Relaxed structures from a DFT study of Mn substituting for Ni at the (101) twin boundary in MnP-type NiSi

They can include metastable forms and reference structures, such as a clean host or a free molecule. Learned potentials proposed many of the starting structures, and made any amorphous part.

A periodic cell (MnNi111Si112, net moment 3.6 μB), relaxed in r2SCAN with the first 40 atoms held:
224
Lattice="6.6893 7.5588 0 -6.6893 7.5588 0 0 0 26.6576" pbc="T T T"
Si -4.18 5.128 0.208
Si 2.509 5.129 0.208
Si -0.836 4.463 0.3
Ni -2.244 6.385 0.345
Ni 0.572 6.385 0.345
Ni 4.445 6.385 0.345
Si -0.836 12.023 0.3
Ni 0.572 13.943 0.345
Ni -2.636 4.137 1.7
Ni 0.964 4.137 1.699
Ni -2.636 11.696 1.7
Ni 0.964 11.696 1.699
Si 0.841 1.821 1.822
Ni -4.182 7.773 1.778
Ni 2.507 7.773 1.778
Si -2.514 9.378 1.822
Si 0.841 9.38 1.822
Si 4.175 9.378 1.822
Ni -0.835 7.816 1.908
Ni 5.854 7.816 1.908
Ni -0.835 4.036 24.75
Ni -0.835 11.595 24.75
Si -2.514 5.599 24.836
Si 0.841 5.6 24.835
Si 4.175 5.599 24.836
Si 0.841 13.159 24.835
Ni 2.507 3.994 24.88
Ni 2.507 11.553 24.88
Ni -5.725 7.917 24.958
Ni -2.636 7.916 24.958
Ni 0.964 7.916 24.958
Ni 4.053 7.916 24.958
Ni -2.244 2.605 26.313
Ni 0.572 2.605 26.313
Ni -2.244 10.165 26.313
Ni 0.572 10.164 26.313
Si -0.836 8.243 26.357
Si 5.853 8.243 26.357
Si -4.18 8.908 26.449
Si 2.509 8.908 26.449
Si -2.506 6.305 2.579
Si 0.833 6.302 2.581
Si 4.182 6.304 2.582
Si 0.831 13.862 2.58
Si -0.837 4.369 3.184
Si -0.836 11.928 3.185
Si 2.508 4.405 3.31
Si 2.508 11.966 3.306
Si -4.182 8.866 3.82
Si 2.508 8.862 3.822
Si -0.839 1.305 3.879
Si -0.835 8.864 3.878
Ni -2.507 2.867 4.017
Ni 0.829 2.869 4.017
Ni -2.504 10.427 4.017
Ni 0.833 10.426 4.017
Ni -4.182 6.613 4.122
Ni -0.837 6.575 4.131
Ni 2.507 6.61 4.129
Ni -0.837 14.134 4.131
Ni -5.847 8.219 5.441
Ni -2.514 8.218 5.441
Ni 0.844 8.216 5.445
Ni 4.173 8.215 5.445
Ni -0.838 4.367 5.486
Ni 2.509 4.372 5.535
Ni -0.832 11.926 5.487
Ni 2.509 11.922 5.527
Si -2.51 5.951 5.664
Si 0.833 5.954 5.678
Si 4.186 5.953 5.675
Si 0.84 13.511 5.667
Si -2.509 2.857 6.284
Si 0.83 2.865 6.282
Si -2.504 10.424 6.282
Si 0.837 10.417 6.284
Si -4.181 8.504 7.006
Si -0.836 8.491 7.006
Si 2.508 8.488 7.025
Si 5.854 8.49 7.008
Si -4.182 5.395 7.628
Si -0.847 5.399 7.611
Si 2.507 5.416 7.639
Si -0.827 12.959 7.611
Ni -0.841 3.137 7.845
Ni 2.507 3.149 7.847
Ni -5.847 6.986 7.776
Ni -2.517 6.986 7.77
Ni 0.826 6.988 7.792
Ni 4.188 6.988 7.789
Ni -0.834 10.696 7.844
Ni 2.508 10.691 7.858
Ni -2.508 4.759 9.166
Ni 0.814 4.78 9.158
Ni 4.205 4.777 9.156
Ni 0.838 12.322 9.167
Ni -0.817 0.93 9.27
Ni -4.182 8.499 9.263
Ni -0.852 8.489 9.269
Ni 2.507 8.485 9.289
Si 0.838 2.503 9.44
Si 0.829 10.041 9.448
Si -2.511 10.061 9.441
Si 4.188 10.039 9.45
Si -5.813 6.968 10.032
Si -2.543 6.965 10.015
Si 0.8 6.993 10.072
Si 4.21 6.991 10.061
Si 2.51 5.085 10.647
Si -4.181 5.057 10.729
Si -0.84 5.081 10.734
Si -0.829 12.645 10.732
Ni -2.5 3.579 11.425
Ni 0.844 3.588 11.414
Ni 0.823 11.134 11.42
Ni -2.516 11.152 11.416
Si -0.821 2.001 11.494
Si -4.18 9.551 11.515
Si -0.857 9.559 11.492
Si 2.505 9.55 11.499
Ni -4.159 7.23 11.607
Ni 2.513 7.223 11.579
Ni -0.94 7.257 11.582
Ni 5.931 7.26 11.574
Ni -4.206 4.934 12.975
Ni -0.74 4.974 12.981
Mn 2.503 4.96 13.027
Si 0.76 6.938 13.04
Ni -0.881 12.534 12.979
Si -2.517 6.623 13.144
Si -5.842 6.696 13.125
Si 4.257 6.921 13.052
Si -2.518 2.929 13.533
Si 0.81 2.912 13.546
Si -2.492 10.433 13.532
Si 0.837 10.544 13.548
Ni -0.842 1.172 13.677
Ni -4.205 8.724 13.685
Ni -0.797 8.743 13.678
Ni 2.485 8.729 13.665
Ni -0.856 3.438 15.056
Ni 2.515 3.421 15.069
Si -4.184 5.752 15.146
Ni -0.848 11 15.057
Ni 2.519 11.003 15.056
Si -0.838 5.752 15.158
Ni -5.851 7.344 15.238
Ni -2.514 7.347 15.233
Ni 0.842 7.332 15.226
Ni 4.168 7.338 15.228
Si -0.845 13.313 15.156
Si 2.508 5.73 15.343
Si -0.845 1.271 15.93
Si -4.183 8.834 15.94
Si -0.83 8.831 15.929
Si 2.505 8.84 15.926
Si -2.514 3.175 16.61
Si 0.829 3.173 16.606
Si -2.509 10.731 16.618
Si 0.837 10.737 16.596
Si -2.509 6.251 17.208
Si 0.828 6.256 17.227
Si 4.185 6.254 17.227
Si 0.831 13.811 17.208
Ni -0.839 4.687 17.378
Ni 2.505 4.677 17.423
Ni -0.835 12.245 17.379
Ni 2.505 12.253 17.378
Ni 0.826 0.969 17.491
Ni -2.501 8.526 17.491
Ni 0.833 8.537 17.493
Ni 4.18 8.534 17.495
Ni -4.184 6.903 18.801
Ni -0.837 6.902 18.81
Ni 2.505 6.912 18.827
Ni 5.849 6.902 18.81
Ni -2.507 3.195 18.872
Ni 0.834 3.192 18.873
Ni -2.513 10.751 18.877
Ni 0.828 10.754 18.868
Si -0.837 1.606 19.041
Si -4.184 9.168 19.021
Si -0.841 9.165 19.041
Si 2.505 9.178 19.022
Si -0.838 4.698 19.647
Si -0.837 12.257 19.647
Si 2.506 12.262 19.638
Si 2.506 4.704 19.671
Si -5.858 6.631 20.371
Si -2.509 6.631 20.371
Si 0.829 6.629 20.381
Si 4.183 6.628 20.38
Si 0.835 2.163 20.985
Si -2.508 9.721 20.987
Si 0.833 9.724 20.982
Si 4.183 9.723 20.984
Ni -4.182 8.137 21.126
Ni 2.508 8.143 21.128
Ni -2.518 4.427 21.211
Ni 0.833 4.426 21.222
Ni -0.837 8.139 21.17
Ni 5.853 8.139 21.17
Ni -2.508 11.985 21.221
Ni 0.843 11.987 21.211
Ni -0.839 2.792 22.526
Ni -4.182 10.387 22.532
Ni -0.837 10.35 22.526
Ni 2.506 10.385 22.529
Ni -5.858 6.644 22.638
Ni -2.508 6.643 22.638
Ni 0.828 6.643 22.643
Ni 4.187 6.642 22.643
Si -4.183 5.079 22.834
Si -0.843 5.081 22.779
Si 2.507 5.081 22.836
Si -0.833 12.639 22.78
Si -4.182 8.183 23.349
Si 2.508 8.181 23.349
Si -0.837 8.146 23.473
Si 5.852 8.147 23.473
Si 0.832 2.523 24.076
Si -2.507 10.082 24.077
Si 0.832 10.081 24.077
Si 4.182 10.082 24.077

A periodic cell (MnNi111Si112, net moment 2.4 μB), relaxed in r2SCAN with the first 40 atoms held:
224
Lattice="6.6893 7.5588 0 -6.6893 7.5588 0 0 0 26.6576" pbc="T T T"
Si -4.18 5.128 0.208
Si 2.509 5.129 0.208
Si -0.836 4.463 0.3
Ni -2.244 6.385 0.345
Ni 0.572 6.385 0.345
Ni 4.445 6.385 0.345
Si -0.836 12.023 0.3
Ni 0.572 13.943 0.345
Ni -2.636 4.137 1.7
Ni 0.964 4.137 1.699
Ni -2.636 11.696 1.7
Ni 0.964 11.696 1.699
Si 0.841 1.821 1.822
Ni -4.182 7.773 1.778
Ni 2.507 7.773 1.778
Si -2.514 9.378 1.822
Si 0.841 9.38 1.822
Si 4.175 9.378 1.822
Ni -0.835 7.816 1.908
Ni 5.854 7.816 1.908
Ni -0.835 4.036 24.75
Ni -0.835 11.595 24.75
Si -2.514 5.599 24.836
Si 0.841 5.6 24.835
Si 4.175 5.599 24.836
Si 0.841 13.159 24.835
Ni 2.507 3.994 24.88
Ni 2.507 11.553 24.88
Ni -5.725 7.917 24.958
Ni -2.636 7.916 24.958
Ni 0.964 7.916 24.958
Ni 4.053 7.916 24.958
Ni -2.244 2.605 26.313
Ni 0.572 2.605 26.313
Ni -2.244 10.165 26.313
Ni 0.572 10.164 26.313
Si -0.836 8.243 26.357
Si 5.853 8.243 26.357
Si -4.18 8.908 26.449
Si 2.509 8.908 26.449
Si -2.505 6.301 2.585
Si 0.831 6.298 2.583
Si 4.182 6.301 2.585
Si 0.832 13.859 2.586
Si -0.835 4.361 3.192
Si -0.838 11.921 3.192
Si 2.507 4.396 3.314
Si 2.509 11.955 3.315
Si -4.18 8.852 3.827
Si 2.506 8.854 3.827
Si -0.84 1.293 3.885
Si -0.835 8.854 3.884
Ni -2.505 2.855 4.027
Ni 0.83 2.854 4.022
Ni -2.506 10.414 4.027
Ni 0.83 10.418 4.025
Ni -4.181 6.599 4.134
Ni -0.833 6.564 4.138
Ni 2.503 6.599 4.132
Ni -0.839 14.122 4.139
Ni -5.848 8.191 5.447
Ni -0.828 4.346 5.499
Ni 2.503 4.344 5.54
Ni -2.504 8.194 5.452
Ni 0.842 8.2 5.455
Ni 4.167 8.194 5.452
Ni -0.839 11.907 5.501
Ni 2.514 11.905 5.543
Si -2.499 5.926 5.677
Si 0.836 5.939 5.696
Si 4.175 5.926 5.677
Si 0.836 13.488 5.689
Si -2.502 2.836 6.296
Si 0.833 2.829 6.291
Si -2.511 10.395 6.296
Si 0.833 10.403 6.295
Si -4.181 8.459 7.01
Si -0.827 8.466 7.026
Si 2.499 8.472 7.03
Si 5.854 8.453 7.006
Si -4.178 5.379 7.649
Si -0.822 5.358 7.639
Si -0.843 12.93 7.635
Si 2.491 5.366 7.653
Ni -5.856 6.947 7.818
Ni -2.493 6.951 7.775
Ni 0.833 6.956 7.832
Ni 4.164 6.952 7.775
Ni -0.829 3.097 7.86
Ni 2.498 3.1 7.864
Ni -0.839 10.669 7.864
Ni 2.509 10.672 7.869
Ni -2.495 4.705 9.189
Ni 0.835 4.729 9.227
Ni -2.518 12.264 9.188
Ni 0.834 12.305 9.188
Ni -4.168 8.406 9.26
Ni 5.841 8.407 9.261
Ni -0.819 8.459 9.298
Ni 2.493 8.46 9.298
Si 0.836 2.419 9.453
Si -2.511 10.007 9.469
Si 0.836 10.028 9.453
Si 4.184 10.008 9.47
Si -2.489 6.903 10.002
Si 4.163 6.903 10.003
Si -5.854 6.936 10.129
Si 0.835 6.956 10.143
Si -4.167 4.988 10.741
Si -0.851 12.548 10.743
Si -0.831 5.038 10.771
Si 2.505 5.04 10.77
Si -0.88 1.852 11.409
Si -4.137 9.409 11.408
Ni 0.835 11.074 11.429
Mn 0.838 3.43 11.541
Ni -2.457 3.531 11.533
Si -0.86 9.523 11.504
Si 2.529 9.524 11.505
Ni -2.563 11.089 11.532
Ni -4.036 7.151 11.622
Ni -0.971 7.21 11.634
Ni 2.643 7.21 11.632
Ni 5.708 7.152 11.623
Ni -0.581 5.017 13.03
Ni 2.254 5.018 13.029
Si -5.853 6.891 13.015
Si 0.836 6.906 13.032
Ni -0.582 12.517 12.986
Ni 2.253 12.517 12.985
Si -2.515 6.228 13.141
Si 4.187 6.231 13.141
Si -2.504 9.99 13.539
Si 4.176 9.988 13.539
Ni -0.512 1.277 13.621
Ni -4.505 8.836 13.621
Si 0.837 10.679 13.642
Ni -0.564 8.755 13.678
Ni 2.236 8.754 13.678
Si 0.837 3.264 13.845
Ni -0.968 11.012 15.033
Ni 2.641 11.011 15.034
Ni -1.029 3.488 15.055
Ni 2.701 3.489 15.057
Si -4.189 5.772 15.147
Ni -2.541 7.404 15.102
Ni 4.213 7.405 15.102
Si -0.83 13.331 15.148
Si -0.864 5.805 15.18
Si 2.534 5.806 15.18
Ni 0.835 7.335 15.247
Ni -5.854 7.358 15.218
Si -0.822 1.32 15.887
Si -0.838 8.842 15.919
Si 2.51 8.842 15.919
Si -4.194 8.878 15.887
Si 0.836 3.265 16.529
Si 0.836 10.777 16.523
Si -2.531 3.191 16.672
Si -2.483 10.749 16.672
Si -2.527 6.302 17.162
Si 0.836 6.289 17.224
Si 4.201 6.302 17.162
Si 0.836 13.875 17.204
Ni -0.848 4.743 17.369
Ni 2.522 4.743 17.368
Ni -0.813 12.295 17.358
Ni 2.486 12.296 17.358
Ni 0.835 1.041 17.453
Ni -2.521 8.547 17.464
Ni 4.198 8.548 17.465
Ni 0.835 8.577 17.474
Ni 0.834 3.233 18.836
Ni -4.184 6.943 18.787
Ni -0.847 6.934 18.795
Ni 2.518 6.937 18.791
Ni 5.855 6.94 18.792
Ni 0.834 10.781 18.835
Ni -2.516 3.227 18.887
Ni -2.502 10.786 18.887
Si -0.832 1.642 19.026
Si -4.187 9.209 19.013
Si -0.837 9.19 19.025
Si 2.507 9.198 19.011
Si -4.189 4.739 19.628
Si -0.838 4.73 19.637
Si 2.51 4.737 19.633
Si -0.828 12.291 19.633
Si -5.856 6.658 20.365
Si -2.512 6.653 20.366
Si 0.833 6.658 20.36
Si 4.188 6.653 20.366
Si 0.836 2.196 20.966
Si -2.506 9.741 20.983
Si 0.836 9.749 20.966
Si 4.181 9.741 20.983
Ni -4.183 8.163 21.115
Ni 2.509 8.158 21.115
Ni -2.519 4.448 21.205
Ni 0.842 4.454 21.2
Ni -0.834 8.159 21.156
Ni 5.857 8.164 21.156
Ni -2.51 12.007 21.205
Ni 0.842 12.009 21.201
Ni -0.836 2.804 22.52
Ni 2.507 2.839 22.526
Ni -0.835 10.36 22.52
Ni 2.505 10.395 22.527
Ni -5.859 6.654 22.635
Ni -2.506 6.653 22.633
Ni 0.83 6.653 22.633
Ni 4.186 6.653 22.633
Si -4.183 5.088 22.833
Si -0.838 5.089 22.776
Si 2.508 5.09 22.831
Si -0.836 12.647 22.778
Si -4.182 8.189 23.343
Si 2.507 8.187 23.343
Si -0.836 8.151 23.465
Si 5.853 8.153 23.465
Si 0.832 2.525 24.074
Si -2.506 10.085 24.074
Si 0.832 10.082 24.074
Si 4.183 10.085 24.074

A slab (MnNi111Si112, net moment 0.6 μB), relaxed in r2SCAN with the first 40 atoms held:
224
Lattice="6.6893 7.5588 0 -6.6893 7.5588 0 0 0 38.27" pbc="T T F"
Ni -0.835 4.032 16.086
Ni -0.835 11.591 16.086
Ni 2.51 3.987 16.232
Si -2.513 5.596 16.167
Si 0.843 5.596 16.166
Si 4.176 5.596 16.167
Ni 2.51 11.546 16.232
Si 0.843 13.155 16.166
Ni -5.717 7.916 16.297
Ni -2.641 7.917 16.297
Ni 0.972 7.916 16.297
Ni 4.048 7.916 16.297
Ni -2.233 2.606 17.647
Ni 0.563 2.605 17.648
Ni -2.233 10.165 17.647
Ni 0.563 10.163 17.648
Si -0.835 8.24 17.679
Si 5.854 8.24 17.679
Si -4.179 8.942 17.774
Si 2.51 8.942 17.774
Si -4.178 5.164 18.203
Si 2.511 5.164 18.203
Si -0.835 4.461 18.295
Ni -2.232 6.383 18.331
Ni 0.562 6.382 18.329
Ni 4.457 6.383 18.331
Si -0.835 12.02 18.295
Ni 0.562 13.941 18.329
Ni -2.638 4.144 19.686
Ni 0.971 4.143 19.681
Ni -2.638 11.704 19.686
Ni 0.971 11.702 19.681
Si 0.845 1.825 19.814
Ni -4.18 7.777 19.752
Ni 2.509 7.777 19.752
Si -2.514 9.383 19.81
Si 0.845 9.383 19.814
Si 4.175 9.383 19.81
Ni -0.833 7.823 19.89
Ni 5.856 7.823 19.89
Ni -0.835 3.483 6.493
Ni 2.509 3.48 6.497
Si -4.18 5.72 6.548
Si 2.511 5.721 6.549
Ni -5.849 7.279 6.548
Ni -2.512 7.279 6.549
Ni 0.842 7.279 6.548
Ni 4.18 7.279 6.549
Ni -0.835 11.04 6.493
Ni 2.509 11.038 6.497
Si -0.836 5.725 6.551
Si -0.835 13.282 6.55
Si -0.835 1.274 7.085
Si -4.181 8.832 7.094
Si -0.836 8.831 7.086
Si 2.51 8.832 7.095
Si -2.506 3.148 7.88
Si 0.835 3.147 7.88
Si -2.506 10.706 7.88
Si 0.835 10.706 7.88
Si -2.507 6.268 8.539
Si 0.837 6.268 8.538
Si 4.184 6.268 8.539
Si 0.836 13.827 8.539
Ni -0.835 4.716 8.749
Ni 2.51 4.717 8.748
Ni -0.835 12.274 8.749
Ni 2.509 12.275 8.748
Ni 0.831 0.974 8.788
Ni -2.503 8.533 8.788
Ni 0.832 8.533 8.788
Ni 4.188 8.533 8.788
Ni -4.18 6.922 10.15
Ni 2.51 6.922 10.15
Ni -2.508 3.211 10.178
Ni 0.836 3.211 10.178
Ni -0.835 6.919 10.156
Ni 5.854 6.919 10.156
Ni -2.508 10.769 10.178
Ni 0.836 10.769 10.178
Si -0.837 1.619 10.32
Si -4.181 9.183 10.303
Si -0.837 9.177 10.319
Si 2.509 9.183 10.303
Si -0.834 4.713 10.988
Si 2.511 4.719 10.983
Si -0.834 12.272 10.988
Si 2.511 12.278 10.983
Si -5.854 6.637 11.705
Si -2.505 6.638 11.704
Si 0.836 6.637 11.704
Si 4.184 6.638 11.705
Si 0.837 2.176 12.283
Si -2.505 9.734 12.283
Si 0.837 9.735 12.283
Si 4.184 9.734 12.283
Ni -4.18 8.157 12.445
Ni 2.51 8.157 12.445
Ni -0.833 8.155 12.488
Ni 5.856 8.155 12.488
Ni -2.512 4.43 12.55
Ni 0.845 4.431 12.551
Ni -2.512 11.989 12.55
Ni 0.845 11.99 12.551
Ni -0.836 2.787 13.848
Ni -0.836 10.346 13.848
Ni -4.18 10.383 13.854
Ni 2.509 10.383 13.854
Ni -5.858 6.643 13.976
Ni -2.504 6.643 13.975
Ni 0.832 6.643 13.976
Ni 4.186 6.643 13.975
Si -0.836 5.077 14.112
Si -0.836 12.636 14.112
Si -4.18 5.074 14.173
Si 2.51 5.074 14.173
Si -4.18 8.181 14.673
Si 2.51 8.181 14.673
Si -0.835 8.145 14.798
Si 5.854 8.145 14.798
Si 0.834 2.522 15.405
Si -2.506 10.081 15.405
Si 0.834 10.081 15.405
Si 4.183 10.08 15.405
Si -2.503 6.311 20.572
Si 0.834 6.307 20.569
Si 4.182 6.311 20.573
Si 0.834 13.868 20.569
Si -0.832 4.374 21.18
Si -0.835 11.932 21.176
Si 2.508 4.409 21.306
Si 2.508 11.97 21.301
Si -4.177 8.863 21.811
Si 2.507 8.863 21.809
Si -0.836 1.307 21.865
Si -0.835 8.866 21.867
Ni -2.504 2.871 22.005
Ni 0.832 2.871 22.003
Ni -2.503 10.429 22.012
Ni 0.831 10.431 22.001
Ni -4.182 6.614 22.122
Ni -0.83 6.576 22.131
Ni 2.503 6.613 22.126
Ni -0.835 14.135 22.127
Ni -5.849 8.219 23.436
Ni -2.502 8.219 23.442
Ni 0.839 8.219 23.443
Ni 4.176 8.217 23.431
Ni -0.829 4.382 23.492
Ni 2.502 4.381 23.537
Ni -0.826 11.936 23.485
Ni 2.507 11.938 23.528
Si 4.183 5.949 23.667
Si -2.506 5.954 23.67
Si 0.838 5.971 23.706
Si 0.839 13.524 23.689
Si -2.508 2.861 24.268
Si 0.834 2.863 24.272
Si -2.501 10.423 24.279
Si 0.834 10.42 24.271
Si -0.833 0.943 24.999
Si -4.188 8.507 24.994
Si -0.82 8.496 25.028
Si 2.503 8.503 24.996
Si -4.19 5.417 25.642
Si -0.828 5.417 25.639
Si -0.829 12.96 25.626
Si 2.497 5.412 25.663
Ni 4.184 6.992 25.749
Ni -0.841 3.162 25.831
Ni 2.508 3.153 25.839
Ni -5.863 6.992 25.83
Ni -2.51 7.004 25.758
Ni -0.828 10.705 25.844
Ni 2.509 10.713 25.846
Ni 0.837 6.991 25.86
Ni -2.512 4.769 27.179
Ni 0.827 4.802 27.237
Ni 2.519 8.487 27.248
Ni -2.498 12.276 27.167
Ni 0.843 12.353 27.215
Ni -4.209 8.485 27.253
Ni -0.803 8.472 27.316
Ni 5.859 8.478 27.266
Si 0.814 2.524 27.401
Si -2.486 10.044 27.445
Si 0.831 10.073 27.414
Si 4.2 10.087 27.426
Si -2.534 6.949 27.98
Si 4.142 6.901 27.969
Si -5.874 6.993 28.186
Si 0.853 7.006 28.253
Si -4.173 5.071 28.811
Si -0.87 5.068 28.807
Si 2.53 5.077 28.81
Si -0.847 12.581 28.772
Si -0.873 1.998 29.339
Si 2.555 9.532 29.263
Si -4.177 9.566 29.267
Si -0.825 9.548 29.431
Ni 0.821 3.506 29.474
Ni 0.87 11.07 29.464
Ni -2.535 3.574 29.625
Ni 5.599 7.25 29.637
Ni -2.525 11.098 29.606
Ni -3.977 7.265 29.689
Ni -1.186 7.256 29.725
Mn 2.753 7.252 29.72
Si 4.115 5.766 30.911
Ni 2.014 5.045 31.022
Ni -0.486 5.13 31.007
Si -2.59 5.758 30.985
Si 0.83 7.065 30.974
Ni -0.484 12.698 30.97
Ni 1.995 12.654 31.022
Si -5.895 7.083 31.053
Si 4.075 8.72 31.074
Si -2.605 8.919 31.143
Ni -4.791 9.108 31.312
Ni 1.893 9.149 31.312
Ni -0.467 1.416 31.43
Ni -0.46 8.871 31.543
Si 0.634 3.354 31.84
Si 0.526 10.893 31.789

A slab (MnNi111Si112, net moment 4.3 μB), relaxed in r2SCAN with the first 40 atoms held:
224
Lattice="6.6893 7.5588 0 -6.6893 7.5588 0 0 0 38.27" pbc="T T F"
Ni -0.835 4.032 16.086
Ni -0.835 11.591 16.086
Ni 2.51 3.987 16.232
Si -2.513 5.596 16.167
Si 0.843 5.596 16.166
Si 4.176 5.596 16.167
Ni 2.51 11.546 16.232
Si 0.843 13.155 16.166
Ni -5.717 7.916 16.297
Ni -2.641 7.917 16.297
Ni 0.972 7.916 16.297
Ni 4.048 7.916 16.297
Ni -2.233 2.606 17.647
Ni 0.563 2.605 17.648
Ni -2.233 10.165 17.647
Ni 0.563 10.163 17.648
Si -0.835 8.24 17.679
Si 5.854 8.24 17.679
Si -4.179 8.942 17.774
Si 2.51 8.942 17.774
Si -4.178 5.164 18.203
Si 2.511 5.164 18.203
Si -0.835 4.461 18.295
Ni -2.232 6.383 18.331
Ni 0.562 6.382 18.329
Ni 4.457 6.383 18.331
Si -0.835 12.02 18.295
Ni 0.562 13.941 18.329
Ni -2.638 4.144 19.686
Ni 0.971 4.143 19.681
Ni -2.638 11.704 19.686
Ni 0.971 11.702 19.681
Si 0.845 1.825 19.814
Ni -4.18 7.777 19.752
Ni 2.509 7.777 19.752
Si -2.514 9.383 19.81
Si 0.845 9.383 19.814
Si 4.175 9.383 19.81
Ni -0.833 7.823 19.89
Ni 5.856 7.823 19.89
Ni -0.835 3.482 6.493
Ni 2.509 3.48 6.497
Si -4.179 5.721 6.549
Si 2.51 5.721 6.549
Ni -5.849 7.279 6.548
Ni -2.511 7.28 6.549
Ni 0.841 7.279 6.548
Ni 4.179 7.28 6.549
Ni -0.835 11.041 6.493
Ni 2.509 11.039 6.497
Si -0.835 5.725 6.551
Si -0.835 13.283 6.551
Si -0.835 1.273 7.086
Si -4.18 8.832 7.094
Si -0.835 8.832 7.086
Si 2.509 8.832 7.094
Si -2.506 3.148 7.88
Si 0.835 3.147 7.88
Si -2.506 10.707 7.88
Si 0.835 10.706 7.88
Si -2.506 6.268 8.539
Si 0.837 6.268 8.539
Si 4.183 6.268 8.539
Si 0.837 13.827 8.539
Ni -0.835 4.716 8.749
Ni 2.51 4.717 8.748
Ni -0.835 12.275 8.749
Ni 2.51 12.276 8.748
Ni 0.831 0.974 8.788
Ni -2.502 8.533 8.788
Ni 0.832 8.533 8.789
Ni 4.187 8.533 8.788
Ni -4.18 6.922 10.15
Ni 2.509 6.922 10.15
Ni -2.508 3.211 10.178
Ni 0.836 3.211 10.178
Ni -0.835 6.919 10.156
Ni 5.854 6.919 10.156
Ni -2.508 10.77 10.178
Ni 0.836 10.77 10.178
Si -0.837 1.619 10.32
Si -4.181 9.183 10.303
Si -0.837 9.178 10.32
Si 2.508 9.183 10.303
Si -0.834 4.714 10.988
Si 2.511 4.719 10.983
Si -0.834 12.272 10.988
Si 2.511 12.278 10.983
Si -5.854 6.637 11.705
Si -2.505 6.638 11.705
Si 0.835 6.638 11.705
Si 4.184 6.638 11.705
Si 0.837 2.176 12.283
Si -2.505 9.734 12.283
Si 0.837 9.735 12.283
Si 4.184 9.734 12.283
Ni -4.18 8.157 12.446
Ni 2.51 8.157 12.446
Ni -0.834 8.156 12.488
Ni 5.856 8.156 12.488
Ni -2.512 4.43 12.551
Ni 0.845 4.431 12.551
Ni -2.512 11.989 12.55
Ni 0.845 11.99 12.551
Ni -0.836 2.787 13.849
Ni -0.836 10.346 13.848
Ni -4.18 10.383 13.854
Ni 2.509 10.383 13.854
Ni -5.858 6.643 13.975
Ni -2.504 6.643 13.975
Ni 0.832 6.643 13.976
Ni 4.186 6.643 13.975
Si -0.836 5.077 14.112
Si -0.836 12.636 14.112
Si -4.18 5.074 14.173
Si 2.51 5.074 14.173
Si -4.18 8.181 14.674
Si 2.51 8.181 14.674
Si -0.835 8.145 14.798
Si 5.854 8.145 14.798
Si 0.834 2.522 15.406
Si -2.506 10.081 15.405
Si 0.834 10.081 15.405
Si 4.183 10.08 15.405
Si -2.505 6.311 20.573
Si 0.833 6.308 20.569
Si 4.184 6.311 20.573
Si 0.835 13.867 20.569
Si -0.833 4.373 21.18
Si -0.833 11.932 21.178
Si 2.508 4.409 21.302
Si 2.508 11.968 21.305
Si -4.179 8.863 21.807
Si 2.511 8.863 21.809
Si -0.836 1.306 21.867
Si -0.836 8.865 21.865
Ni -2.503 2.871 22.01
Ni 0.832 2.872 22.003
Ni -2.503 10.429 22.006
Ni 0.832 10.431 22.002
Ni -4.184 6.612 22.126
Ni -0.833 6.576 22.131
Ni 2.504 6.613 22.123
Ni -0.831 14.136 22.128
Ni -5.845 8.222 23.436
Ni -2.512 8.215 23.436
Ni 0.843 8.222 23.436
Ni 4.178 8.215 23.439
Ni -0.828 4.377 23.494
Ni 2.506 4.377 23.532
Ni -0.829 11.935 23.49
Ni 2.505 11.936 23.535
Si -2.505 5.948 23.67
Si 0.839 5.968 23.7
Si 4.184 5.951 23.664
Si 0.835 13.527 23.7
Si -2.506 2.86 24.276
Si 0.83 2.86 24.271
Si -2.506 10.42 24.27
Si 0.84 10.418 24.271
Si -0.826 0.938 25.001
Si -4.185 8.502 25.001
Si -0.828 8.497 24.997
Si 2.503 8.502 25.005
Si -0.823 5.405 25.645
Si 2.499 5.418 25.648
Si -0.827 12.969 25.635
Si -4.194 5.412 25.659
Ni -0.835 3.149 25.845
Ni 2.501 3.16 25.836
Ni -5.857 6.988 25.838
Ni -2.508 6.99 25.753
Ni 0.837 6.988 25.838
Ni 4.182 6.99 25.759
Ni -0.829 10.715 25.83
Ni 2.508 10.711 25.85
Ni -2.505 4.752 27.183
Ni 0.843 4.79 27.239
Ni 4.184 4.766 27.206
Ni 0.831 12.349 27.239
Ni -0.819 0.927 27.265
Ni -4.186 8.459 27.253
Ni -0.827 8.459 27.253
Ni 2.496 8.486 27.265
Si 0.865 2.504 27.419
Si -2.507 10.078 27.391
Si 0.809 10.063 27.418
Si 4.183 10.079 27.45
Si -2.506 6.903 27.972
Si 4.183 6.943 27.986
Si -5.853 6.99 28.199
Si 0.838 6.991 28.199
Si -4.188 5.02 28.829
Si -0.825 5.02 28.828
Si 2.556 5.056 28.837
Si -0.881 12.614 28.836
Si -0.864 2.044 29.284
Si -3.969 9.546 29.31
Si -1.046 9.546 29.311
Si 2.539 9.603 29.283
Ni 0.957 3.48 29.48
Ni 0.718 11.039 29.479
Ni 2.711 7.316 29.639
Ni 5.653 7.316 29.64
Ni -2.507 3.609 29.663
Ni -3.958 7.224 29.653
Ni -1.056 7.225 29.654
Ni -0.356 5.084 30.999
Ni 2.165 5.253 31.035
Ni 2.031 12.64 31
Ni -0.491 12.813 31.034
Si -5.845 7.157 31.073
Si 0.831 7.158 31.072
Si -2.508 5.769 31.169
Ni -0.283 1.666 31.306
Si 4.182 6.171 31.325
Ni -4.555 9.07 31.343
Ni -0.46 9.07 31.344
Ni 1.958 9.227 31.305
Mn -2.507 10.998 31.317
Si -2.508 8.213 31.425
Si 4.182 8.585 31.357
Si 1.135 3.451 31.832
Si 0.538 11.01 31.832
